Relaxed surfaces of HfZrN2 (P63/mmc)

Miller indices refer to the conventional cell with roughly a = 3.2 Å, c = 10.8 Å. A slab's termination, or an adsorbate's site, needn't be the most stable one. Unless it was free, the lattice is the bulk crystal's, which may come from another functional.

A (10-10) slab (6 Hf, 12 N and 6 Zr atoms), relaxed in RPBE:
24
Lattice="3.2212 0 0 0 10.8497 0 0 0 24.2987" pbc="T T F"
Zr 1.611 8.137 7.744
N 0 6.689 8.441
N 0 9.586 8.441
Hf 1.611 5.527 9.445
Hf 1.611 10.748 9.445
N 0 1.241 10.24
N 0 4.184 10.24
Zr 0 8.137 10.377
Zr 1.611 2.712 11.068
N 1.611 6.7 11.242
N 1.611 9.574 11.242
Hf 0 0 12.149
Hf 0 5.425 12.149
N 1.611 1.275 13.057
N 1.611 4.149 13.057
Zr 1.611 8.137 13.23
Zr 0 2.712 13.922
N 0 6.666 14.059
N 0 9.609 14.059
Hf 1.611 0.102 14.854
Hf 1.611 5.323 14.854
N 0 1.264 15.858
N 0 4.161 15.858
Zr 1.611 2.712 16.555

A (10-10) slab with N added as an adsorbate (12 Hf, 25 N and 12 Zr atoms), relaxed in RPBE with the first 32 atoms held:
49
Lattice="6.4423 0 0 0 10.8497 0 0 0 24.2987" pbc="T T F"
Zr 1.611 8.137 6.494
Zr 4.832 8.137 6.494
N 0 6.689 7.191
N 3.221 6.689 7.191
N 0 9.586 7.191
N 3.221 9.586 7.191
Hf 1.611 5.527 8.195
Hf 4.832 5.527 8.195
Hf 1.611 10.748 8.195
Hf 4.832 10.748 8.195
N 0 1.241 8.99
N 3.221 1.241 8.99
N 0 4.184 8.99
N 3.221 4.184 8.99
Zr 0 8.137 9.127
Zr 3.221 8.137 9.127
Zr 1.611 2.712 9.818
Zr 4.832 2.712 9.818
N 1.611 6.7 9.992
N 4.832 6.7 9.992
N 1.611 9.574 9.992
N 4.832 9.574 9.992
Hf 0 0 10.899
Hf 3.221 0 10.899
Hf 0 5.425 10.899
Hf 3.221 5.425 10.899
N 1.611 1.275 11.807
N 4.832 1.275 11.807
N 1.611 4.149 11.807
N 4.832 4.149 11.807
Zr 1.611 8.137 11.98
Zr 4.832 8.137 11.98
Zr 3.221 2.712 12.621
Zr 0 2.712 12.699
N 0 6.665 12.805
N 3.221 6.661 12.816
N 0 9.61 12.805
N 3.221 9.614 12.815
Hf 1.597 0.125 13.607
Hf 4.845 0.124 13.607
Hf 1.597 5.301 13.607
Hf 4.844 5.301 13.607
N 3.221 1.286 14.48
N 3.221 4.138 14.479
N 0 1.232 14.644
N -0.001 4.194 14.644
Zr 1.773 2.713 15.489
Zr 4.666 2.712 15.485
N 3.22 2.714 16.851
